Relaxed surfaces of Cs2Au3 (Immm)

Miller indices refer to the conventional cell with roughly a = 5.0 Å, b = 5.6 Å, c = 11.4 Å. A slab's termination, or an adsorbate's site, needn't be the most stable one. Unless it was free, the lattice is the bulk crystal's, which may come from another functional.

A (100) slab (18 Au and 12 Cs atoms), relaxed in r2SCAN:
30
Lattice="5.5182 0 0 0 11.1985 0 0 0 29.2223" pbc="T T F"
Cs 0 2.263 7.649
Cs 0 8.935 7.649
Au 2.759 0 8.33
Au 1.395 5.599 8.388
Au 4.123 5.599 8.388
Cs 2.759 3.33 10.681
Cs 2.759 7.869 10.681
Au 1.357 0 10.828
Au 4.161 0 10.828
Au 0 5.599 10.875
Au 2.759 0 13.331
Cs 0 2.22 13.302
Cs 0 8.979 13.302
Au 1.384 5.599 13.373
Au 4.135 5.599 13.373
Au 1.376 0 15.849
Au 4.143 0 15.849
Cs 2.759 3.379 15.92
Au 0 5.599 15.891
Cs 2.759 7.819 15.92
Au 2.759 0 18.347
Au 1.402 5.599 18.394
Au 4.116 5.599 18.394
Cs 0 2.27 18.541
Cs 0 8.929 18.541
Au 1.364 0 20.835
Au 4.154 0 20.835
Au 0 5.599 20.892
Cs 2.759 3.336 21.573
Cs 2.759 7.862 21.573

A (013) slab (15 Au and 10 Cs atoms), relaxed in r2SCAN with the first 7 atoms held:
25
Lattice="5.1369 0 0 2.5685 9.9933 0 0 0 30.2936" pbc="T T F"
Au 5.137 2.576 12.828
Au 5.137 4.861 14.374
Cs 2.568 9.516 14.879
Au 2.568 6.004 15.147
Cs 2.568 2.492 15.414
Au 5.137 7.147 15.92
Au 5.137 9.432 17.466
Cs 5.131 9.042 7.696
Au 3.848 5.979 8.733
Au 6.404 5.982 8.737
Cs 5.138 2.671 8.95
Au 2.563 8.207 9.809
Au 5.135 0.356 11.345
Cs 2.568 4.747 11.801
Au 2.566 1.277 11.906
Cs 5.134 7.726 12.134
Cs 5.136 4.282 18.159
Au 5.136 0.738 18.388
Cs 2.568 7.261 18.493
Au 2.567 1.659 18.948
Au 2.568 3.801 20.484
Cs 5.135 9.337 21.343
Au 3.859 6.027 21.559
Au 6.415 6.027 21.559
Cs 5.136 2.964 22.595
